Relaxed structures: P-4m2 InGaSb2(100) [zincblende (110)] on P4/nmm BiOF(001)

3 cells of InGaSb2(100) on 6 of BiOF(001), with [011] along [100]; the film is strained by +2.3% and −4.2% in the plane and +1.2% along its normal. The learned potential PET-MAD placed the film on the substrate, for up to three pairs of terminations. DFT then relaxed up to 6 Å on each side of the interface, with the rest of the substrate held and the rest of the film rigid, and the same atoms of each slab alone.

The interface (36 Bi, 36 F, 15 Ga, 15 In, 36 O and 30 Sb atoms), relaxed in r2SCAN+rVV10:
168
Lattice="7.4578 0 0 0 11.1867 0 0 0 53.76" pbc="T T F"
F 2.001 0.173 7.006
F 5.73 0.173 7.006
F 2.001 3.902 7.006
F 5.73 3.902 7.006
F 2.001 7.631 7.006
F 5.73 7.631 7.006
Bi 3.627 1.746 7.83
Bi 7.356 1.746 7.83
Bi 3.627 5.475 7.83
Bi 7.356 5.475 7.83
Bi 3.627 9.204 7.83
Bi 7.356 9.204 7.83
O 1.844 1.847 9.139
O 5.573 1.847 9.139
O 3.713 3.707 9.138
O 7.442 3.707 9.138
O 1.844 5.576 9.139
O 5.573 5.576 9.139
O 3.713 7.436 9.138
O 7.442 7.436 9.138
O 1.844 9.305 9.139
O 5.573 9.305 9.139
O 3.713 11.164 9.138
O 7.442 11.164 9.138
Bi 1.819 3.669 10.426
Bi 5.548 3.669 10.426
Bi 1.819 7.398 10.426
Bi 5.548 7.398 10.426
Bi 1.819 11.127 10.426
Bi 5.548 11.127 10.426
F 0.049 1.937 11.3
F 3.778 1.937 11.3
F 0.049 5.666 11.3
F 3.778 5.666 11.3
F 0.049 9.395 11.3
F 3.778 9.395 11.3
F 1.864 0 13.18
F 5.593 0 13.18
F 1.864 3.729 13.18
F 5.593 3.729 13.18
F 1.864 7.458 13.18
F 5.593 7.458 13.18
Bi 0 1.864 14.03
Bi 3.729 1.864 14.03
Bi 0 5.593 14.03
Bi 3.729 5.593 14.03
Bi 0 9.322 14.03
Bi 3.729 9.322 14.03
O 0 0 15.327
O 3.729 0 15.327
O 1.864 1.864 15.327
O 5.593 1.864 15.327
O 0 3.729 15.327
O 3.729 3.729 15.327
O 1.864 5.593 15.327
O 5.593 5.593 15.327
O 0 7.458 15.327
O 3.729 7.458 15.327
O 1.864 9.322 15.327
O 5.593 9.322 15.327
Bi 1.864 0 16.624
Bi 5.593 0 16.624
Bi 1.864 3.729 16.624
Bi 5.593 3.729 16.624
Bi 1.864 7.458 16.624
Bi 5.593 7.458 16.624
F 0 1.864 17.474
F 3.729 1.864 17.474
F 0 5.593 17.474
F 3.729 5.593 17.474
F 0 9.322 17.474
F 3.729 9.322 17.474
F 1.69 3.661 19.339
F 5.592 7.503 19.339
F 1.969 0.001 19.392
F 5.449 0.048 19.393
F 5.737 3.708 19.353
F 1.908 7.617 19.359
Bi 0.008 1.92 20.23
Bi 0.005 5.535 20.191
Bi 3.783 5.664 20.188
Bi 0.045 9.314 20.235
Bi 3.728 9.335 20.218
Bi 3.747 1.778 20.258
O 3.717 3.776 21.416
O 1.899 5.604 21.408
O 0.022 3.724 21.518
O 5.608 5.599 21.475
O 0.028 7.479 21.467
O 3.784 7.468 21.517
O 5.603 9.316 21.504
O 0.004 0.015 21.556
O 1.861 1.85 21.583
O 5.606 1.867 21.551
O 1.879 9.35 21.56
O 3.722 11.171 21.607
Bi 1.831 0.002 22.82
Bi 5.513 3.741 22.773
Bi 1.954 3.804 22.796
Bi 1.866 7.367 22.799
Bi 5.665 7.492 22.797
Bi 5.66 11.106 22.871
F 0.294 5.759 23.494
F 3.748 2.371 23.569
F 3.515 5.507 23.59
F 7.209 9.417 23.578
F 4.177 9.066 23.941
F 7.348 1.442 24.089
Sb 3.969 0.651 26.041
Sb 6.478 4.399 26.073
Sb 1.45 8.085 26.107
In 6.598 1.616 26.281
In 4.013 9.091 26.365
In 1.542 5.373 26.648
Sb 0.621 0.37 28.33
Sb 5.572 7.811 28.34
Ga 3.096 1.328 28.43
Sb 3.16 4.035 28.443
Ga 5.578 5.116 28.452
Ga 0.541 8.864 28.454
In 6.827 1.425 30.62
In 4.329 8.877 30.626
Sb 4.202 0.508 30.69
Sb 6.686 4.245 30.691
In 1.843 5.176 30.657
Sb 1.694 7.993 30.676
Sb 0.618 0.379 32.912
Ga 3.045 1.413 32.908
Sb 3.104 4.108 32.912
Ga 5.531 5.142 32.908
Sb 5.59 7.837 32.912
Ga 0.559 8.871 32.908
Sb 4.186 0.531 35.156
In 6.799 1.444 35.161
Sb 6.672 4.26 35.156
In 1.827 5.173 35.161
Sb 1.7 7.989 35.156
In 4.313 8.902 35.161
Sb 0.618 0.379 37.409
Ga 3.045 1.413 37.404
Sb 3.104 4.108 37.409
Ga 5.531 5.142 37.404
Sb 5.59 7.837 37.409
Ga 0.559 8.871 37.404
Sb 4.186 0.531 39.653
In 6.799 1.444 39.658
Sb 6.672 4.26 39.653
In 1.827 5.173 39.658
Sb 1.7 7.989 39.653
In 4.313 8.902 39.658
Sb 0.618 0.379 41.905
Ga 3.045 1.413 41.901
Sb 3.104 4.108 41.905
Ga 5.531 5.142 41.901
Sb 5.59 7.837 41.905
Ga 0.559 8.871 41.901
Sb 4.227 0.504 44.087
Sb 6.713 4.233 44.087
Sb 1.741 7.962 44.087
In 6.865 1.401 44.263
In 1.893 5.13 44.263
In 4.379 8.859 44.263
Ga 2.665 1.656 45.856
Ga 5.151 5.385 45.856
Ga 0.179 9.114 45.856
Sb 0.468 0.447 46.731
Sb 2.954 4.176 46.731
Sb 5.44 7.905 46.731

The strained slab of P-4m2 InGaSb2(100) [zincblende (110)] alone (15 Ga, 15 In and 30 Sb atoms), relaxed in r2SCAN+rVV10:
60
Lattice="7.4578 0 0 0 11.1867 0 0 0 34.56" pbc="T T F"
Sb 3.944 0.683 6.886
Sb 6.43 4.412 6.886
Sb 1.458 8.141 6.886
In 6.414 1.714 7.601
In 1.443 5.443 7.601
In 3.929 9.172 7.601
Ga 3.076 1.401 9.302
Ga 5.562 5.13 9.302
Ga 0.59 8.858 9.302
Sb 0.625 0.379 9.369
Sb 3.111 4.108 9.368
Sb 5.597 7.837 9.369
Sb 4.17 0.568 11.599
In 6.797 1.478 11.615
Sb 6.656 4.297 11.599
In 1.825 5.207 11.615
Sb 1.685 8.026 11.599
In 4.311 8.936 11.615
Sb 0.608 0.398 13.857
Ga 3.035 1.432 13.852
Sb 3.094 4.127 13.857
Ga 5.521 5.161 13.852
Sb 5.58 7.856 13.857
Ga 0.549 8.89 13.852
Sb 4.176 0.55 16.1
In 6.789 1.463 16.105
Sb 6.662 4.279 16.1
In 1.817 5.192 16.105
Sb 1.69 8.008 16.1
In 4.303 8.921 16.105
Ga 3.035 1.432 18.348
Ga 5.521 5.161 18.348
Ga 0.549 8.89 18.348
Sb 0.608 0.398 18.353
Sb 3.094 4.127 18.353
Sb 5.58 7.856 18.353
Sb 4.176 0.55 20.597
In 6.789 1.463 20.602
Sb 6.662 4.279 20.597
In 1.817 5.192 20.602
Sb 1.69 8.008 20.597
In 4.303 8.921 20.602
Sb 0.608 0.398 22.849
Ga 3.035 1.432 22.844
Sb 3.094 4.127 22.849
Ga 5.521 5.161 22.844
Sb 5.58 7.856 22.849
Ga 0.549 8.89 22.844
Sb 4.217 0.523 25.03
Sb 6.703 4.252 25.03
Sb 1.731 7.981 25.03
In 6.855 1.42 25.207
In 1.883 5.149 25.207
In 4.369 8.878 25.207
Ga 2.655 1.675 26.8
Ga 5.141 5.404 26.8
Ga 0.169 9.133 26.8
Sb 0.458 0.466 27.675
Sb 2.944 4.195 27.675
Sb 5.43 7.924 27.675

The interface (36 Bi, 36 F, 15 Ga, 15 In, 36 O and 30 Sb atoms), relaxed in r2SCAN+rVV10:
168
Lattice="7.4578 0 0 0 11.1867 0 0 0 53.76" pbc="T T F"
F 2.001 0.173 7.063
F 5.73 0.173 7.063
F 2.001 3.902 7.063
F 5.73 3.902 7.063
F 2.001 7.631 7.063
F 5.73 7.631 7.063
Bi 3.627 1.746 7.887
Bi 7.356 1.746 7.887
Bi 3.627 5.475 7.887
Bi 7.356 5.475 7.887
Bi 3.627 9.204 7.887
Bi 7.356 9.204 7.887
O 1.844 1.847 9.195
O 5.573 1.847 9.195
O 3.713 3.707 9.194
O 7.442 3.707 9.194
O 1.844 5.576 9.195
O 5.573 5.576 9.195
O 3.713 7.436 9.194
O 7.442 7.436 9.194
O 1.844 9.305 9.195
O 5.573 9.305 9.195
O 3.713 11.164 9.194
O 7.442 11.164 9.194
Bi 1.819 3.669 10.483
Bi 5.548 3.669 10.483
Bi 1.819 7.398 10.483
Bi 5.548 7.398 10.483
Bi 1.819 11.127 10.483
Bi 5.548 11.127 10.483
F 0.049 1.937 11.357
F 3.778 1.937 11.357
F 0.049 5.666 11.357
F 3.778 5.666 11.357
F 0.049 9.395 11.357
F 3.778 9.395 11.357
F 1.864 0 13.237
F 5.593 0 13.237
F 1.864 3.729 13.237
F 5.593 3.729 13.237
F 1.864 7.458 13.237
F 5.593 7.458 13.237
Bi 0 1.864 14.086
Bi 3.729 1.864 14.086
Bi 0 5.593 14.086
Bi 3.729 5.593 14.086
Bi 0 9.322 14.086
Bi 3.729 9.322 14.086
O 0 0 15.384
O 3.729 0 15.384
O 1.864 1.864 15.384
O 5.593 1.864 15.384
O 0 3.729 15.384
O 3.729 3.729 15.384
O 1.864 5.593 15.384
O 5.593 5.593 15.384
O 0 7.458 15.384
O 3.729 7.458 15.384
O 1.864 9.322 15.384
O 5.593 9.322 15.384
Bi 1.864 0 16.681
Bi 5.593 0 16.681
Bi 1.864 3.729 16.681
Bi 5.593 3.729 16.681
Bi 1.864 7.458 16.681
Bi 5.593 7.458 16.681
F 0 1.864 17.531
F 3.729 1.864 17.531
F 0 5.593 17.531
F 3.729 5.593 17.531
F 0 9.322 17.531
F 3.729 9.322 17.531
F 1.777 0.126 19.374
F 5.693 0.17 19.408
F 2.01 7.343 19.424
F 5.416 7.337 19.402
F 1.76 3.769 19.477
F 5.661 3.756 19.476
Bi 3.736 9.236 20.24
Bi 0.034 9.402 20.233
Bi 0.005 1.85 20.266
Bi 3.757 1.882 20.3
Bi 0.015 5.5 20.347
Bi 3.729 5.643 20.302
O 3.752 0.009 21.468
O 7.423 7.494 21.454
O 1.874 9.333 21.478
O 5.618 9.326 21.451
O 0.049 0.013 21.565
O 1.859 1.851 21.584
O 5.603 1.891 21.621
O 3.753 7.45 21.574
O 3.737 3.745 21.651
O 7.449 3.701 21.718
O 1.871 5.571 21.673
O 5.594 5.574 21.703
Bi 1.758 7.515 22.847
Bi 5.56 11.113 22.831
Bi 1.93 3.637 22.936
Bi 5.574 3.705 22.909
Bi 5.69 7.547 22.855
Bi 1.959 11.182 22.852
F 3.919 9.523 23.493
F 3.531 1.845 23.597
F 7.36 9.204 23.576
F 0.011 6.224 23.732
F 0.464 1.343 24.302
F 3.548 4.902 24.533
Sb 0.238 4.16 25.956
Sb 2.821 7.868 26.032
Sb 5.168 0.348 26.094
Ga 0.064 1.543 26.331
Ga 2.693 5.213 26.321
Ga 5.047 9.007 26.812
Sb 1.471 0.476 28.389
Sb 3.989 4.186 28.427
In 6.636 5.035 28.384
In 1.684 8.865 28.407
In 4.089 1.382 28.457
Sb 6.557 7.848 28.59
Sb 5.378 0.298 30.688
Ga 0.368 1.306 30.678
Sb 0.415 4.007 30.678
Ga 2.853 5.047 30.686
Sb 2.899 7.753 30.68
Ga 5.322 8.795 30.749
Sb 1.517 0.45 32.941
In 4.13 1.362 32.946
Sb 4.003 4.179 32.941
In 6.616 5.091 32.946
Sb 6.489 7.908 32.941
In 1.645 8.82 32.946
Sb 5.407 0.298 35.193
Ga 0.377 1.331 35.189
Sb 0.435 4.027 35.193
Ga 2.863 5.06 35.189
Sb 2.921 7.756 35.193
Ga 5.349 8.789 35.189
Sb 1.517 0.45 37.437
In 4.13 1.362 37.442
Sb 4.003 4.179 37.437
In 6.616 5.091 37.442
Sb 6.489 7.908 37.437
In 1.645 8.82 37.442
Sb 5.407 0.298 39.69
Ga 0.377 1.331 39.685
Sb 0.435 4.027 39.69
Ga 2.863 5.06 39.685
Sb 2.921 7.756 39.69
Ga 5.349 8.789 39.685
Sb 1.517 0.45 41.933
In 4.13 1.362 41.938
Sb 4.003 4.179 41.933
In 6.616 5.091 41.938
Sb 6.489 7.908 41.933
In 1.645 8.82 41.938
Sb 5.425 0.255 44.176
Ga 0.407 1.279 44.236
Sb 0.453 3.984 44.176
Ga 2.893 5.008 44.236
Sb 2.939 7.713 44.176
Ga 5.379 8.737 44.236
In 3.749 1.618 45.918
In 6.235 5.347 45.918
In 1.263 9.075 45.918
Sb 1.296 0.569 46.656
Sb 3.782 4.297 46.656
Sb 6.268 8.026 46.656

The strained slab of P-4m2 InGaSb2(100) [zincblende (110)] alone (15 Ga, 15 In and 30 Sb atoms), relaxed in r2SCAN+rVV10:
60
Lattice="7.4578 0 0 0 11.1867 0 0 0 34.56" pbc="T T F"
Sb 5.206 0.389 6.873
Sb 0.237 4.117 6.876
Sb 2.721 7.848 6.874
Ga 7.407 1.589 7.748
Ga 2.436 5.32 7.749
Ga 4.922 9.049 7.748
In 4.133 1.359 9.323
In 6.619 5.088 9.324
In 1.646 8.817 9.323
Sb 1.502 0.451 9.552
Sb 3.988 4.18 9.552
Sb 6.474 7.909 9.552
Sb 5.341 0.332 11.673
Sb 0.369 4.061 11.673
Sb 2.855 7.79 11.673
Ga 0.325 1.357 11.765
Ga 2.811 5.087 11.765
Ga 5.297 8.816 11.765
Sb 1.489 0.463 13.968
In 4.102 1.376 13.973
Sb 3.974 4.192 13.968
In 6.588 5.105 13.973
Sb 6.46 7.921 13.968
In 1.616 8.834 13.973
Sb 5.378 0.311 16.221
Ga 0.348 1.345 16.216
Sb 0.406 4.04 16.221
Ga 2.834 5.074 16.216
Sb 2.892 7.769 16.221
Ga 5.32 8.803 16.216
Sb 1.489 0.463 18.465
In 4.102 1.376 18.47
Sb 3.974 4.192 18.465
In 6.588 5.105 18.47
Sb 6.46 7.921 18.465
In 1.616 8.834 18.47
Sb 5.378 0.311 20.717
Ga 0.348 1.345 20.712
Sb 0.406 4.04 20.717
Ga 2.834 5.074 20.712
Sb 2.892 7.769 20.717
Ga 5.32 8.803 20.712
Sb 1.489 0.463 22.961
In 4.102 1.376 22.966
Sb 3.974 4.192 22.961
In 6.588 5.105 22.966
Sb 6.46 7.921 22.961
In 1.616 8.834 22.966
Sb 5.396 0.269 25.203
Sb 0.424 3.998 25.203
Sb 2.91 7.726 25.203
Ga 0.378 1.293 25.264
Ga 2.864 5.022 25.264
Ga 5.35 8.751 25.264
In 3.72 1.631 26.946
In 6.206 5.36 26.946
In 1.234 9.089 26.946
Sb 1.268 0.582 27.684
Sb 3.753 4.311 27.684
Sb 6.239 8.04 27.684
